Relaxed crystal structures

Li4CoO4 (Cmcm), relaxed in r2SCAN+U:
{"group": "Cmcm", "cell": {"a": 7.768, "b": 7.341, "c": 6.083}, "sites": [["Co", "4c", 0, 0.3396, 0.25], ["O", "8f", 0, 0.2033, 0.0022], ["O", "8g", 0.198, 0.4656, 0.25], ["Li", "8e", 0.1599, 0, 0], ["Li", "8g", 0.3508, 0.2274, 0.25]]}

Li3CoO4 (Cmmm), relaxed in r2SCAN+U:
{"group": "Cmmm", "cell": {"a": 7.849, "b": 5.749, "c": 2.828}, "sites": [["Co", "2a", 0, 0, 0], ["Li", "2b", 0.5, 0, 0], ["Li", "4f", 0.25, 0.25, 0.5], ["O", "4g", 0.2237, 0, 0], ["O", "4j", 0, 0.2251, 0.5]]}

LiCo2O4 (Imma), relaxed in r2SCAN+U:
{"group": "Imma", "cell": {"a": 5.547, "b": 5.684, "c": 8.191}, "sites": [["Co", "4a", 0, 0, 0], ["Li", "4d", 0.25, 0.25, 0.75], ["Co", "4e", 0, 0.25, 0.3634], ["O", "8h", 0, 1.0015, 0.2223], ["O", "8i", 0.2275, 0.25, -0.0032]]}

Li5Co4O9 (P-3m1), relaxed in r2SCAN+U:
{"group": "P-3m1", "cell": {"a": 2.801, "c": 21.327}, "sites": [["O", "1a", 0, 0, 0], ["Li", "2d", "1/3", "2/3", 0.0579], ["O", "2d", "2/3", "1/3", 0.1242], ["Co", "2c", 0, 0, 0.1714], ["O", "2d", "1/3", "2/3", 0.2197], ["Li", "2d", "2/3", "1/3", 0.2806], ["O", "2c", 0, 0, 0.3424], ["Co", "2d", "1/3", "2/3", 0.3904], ["O", "2d", "2/3", "1/3", 0.4386], ["Li", "1b", 0, 0, 0.5]]}

Li2CoO3 (C2/m), relaxed in r2SCAN+U:
{"group": "C2/m", "cell": {"a": 9.589, "b": 2.782, "c": 12.211, "beta": 115.28}, "sites": [["O", "2c", 0, 0, 0.5], ["Co", "2a", 0, 0, 0], ["Co", "4i", 0.6653, 0, 0.2221], ["Li", "4i", 0.6639, 0, 0.5582], ["Li", "4i", 0.3313, 0, 0.1107], ["Li", "4i", 0.0001, 0, 0.3446], ["O", "4i", 0.0132, 0, 0.1599], ["O", "4i", 0.6503, 0, 0.0563], ["O", "4i", 0.3071, 0, 0.2627], ["O", "4i", 0.6593, 0, 0.3632]]}

Li3Co2O5 (P-1), relaxed in r2SCAN+U:
{"group": "P-1", "cell": {"a": 2.812, "b": 7.516, "c": 7.946, "alpha": 104.52, "beta": 90.12, "gamma": 100.53}, "sites": [["Li", "1a", 0, 0, 0], ["Li", "1b", 0, 0, 0.5], ["Li", "2i", 0.1912, 0.3904, 0.096], ["Li", "2i", 0.4043, 0.803, 0.7166], ["Co", "2i", 0.2017, 0.3994, 0.5996], ["Co", "2i", 0.3932, 0.8035, 0.1953], ["O", "2i", 0.0058, 0.0224, 0.7531], ["O", "2i", 0.199, 0.3781, 0.8336], ["O", "2i", 0.2084, 0.4176, 0.3638], ["O", "2i", 0.3866, 0.7819, 0.4346], ["O", "2i", 0.4013, 0.7953, 0.9698]]}

Li7Co3O10 (C2/m), relaxed in r2SCAN+U:
{"group": "C2/m", "cell": {"a": 4.859, "b": 14.087, "c": 4.992, "beta": 110.05}, "sites": [["Li", "2a", 0, 0, 0], ["Li", "4g", 0, 0.2039, 0], ["Li", "4g", 0, 0.3972, 0], ["Li", "4h", 0, 0.2961, 0.5], ["Co", "2d", 0, 0.5, 0.5], ["Co", "4h", 0, 0.1047, 0.5], ["O", "4i", 0.2417, 0, 0.714], ["O", "8j", 0.2245, 0.1892, 0.7385], ["O", "8j", 0.2481, 0.407, 0.7159]]}

Li7Co3O10 (C2/m), relaxed in r2SCAN+U:
{"group": "C2/m", "cell": {"a": 4.932, "b": 14.356, "c": 4.888, "beta": 111.68}, "sites": [["Co", "2a", 0, 0, 0], ["Co", "4g", 0, 0.2008, 0], ["Li", "4g", 0, 0.3856, 0], ["Li", "4h", 0, 0.1204, 0.5], ["Li", "4h", 0, 0.3088, 0.5], ["Li", "2d", 0, 0.5, 0.5], ["O", "4i", 0.8689, 0, 0.3551], ["O", "8j", 0.2422, 0.1011, 0.2073], ["O", "8j", 0.2577, 0.2887, 0.2277]]}

Li7Co3O10 (P-1), relaxed in r2SCAN+U:
{"group": "P-1", "cell": {"a": 4.851, "b": 7.466, "c": 5.65, "alpha": 56.07, "beta": 105.95, "gamma": 109.25}, "sites": [["Co", "1a", 0, 0, 0], ["Co", "2i", 0.1962, 0.398, 0.0022], ["Li", "2i", 0.4023, 0.8014, -0.0021], ["Li", "1b", 0, 0, 0.5], ["Li", "2i", 0.2118, 0.3999, 0.5049], ["Li", "2i", 0.4052, 0.8086, 0.4921], ["O", "2i", 0.7304, 0.911, 0.2222], ["O", "2i", 0.28, 0.1083, 0.2286], ["O", "2i", 0.0692, 0.708, 0.2189], ["O", "2i", 0.5004, 0.4926, 0.2267], ["O", "2i", 0.9219, 0.3277, 0.2244]]}
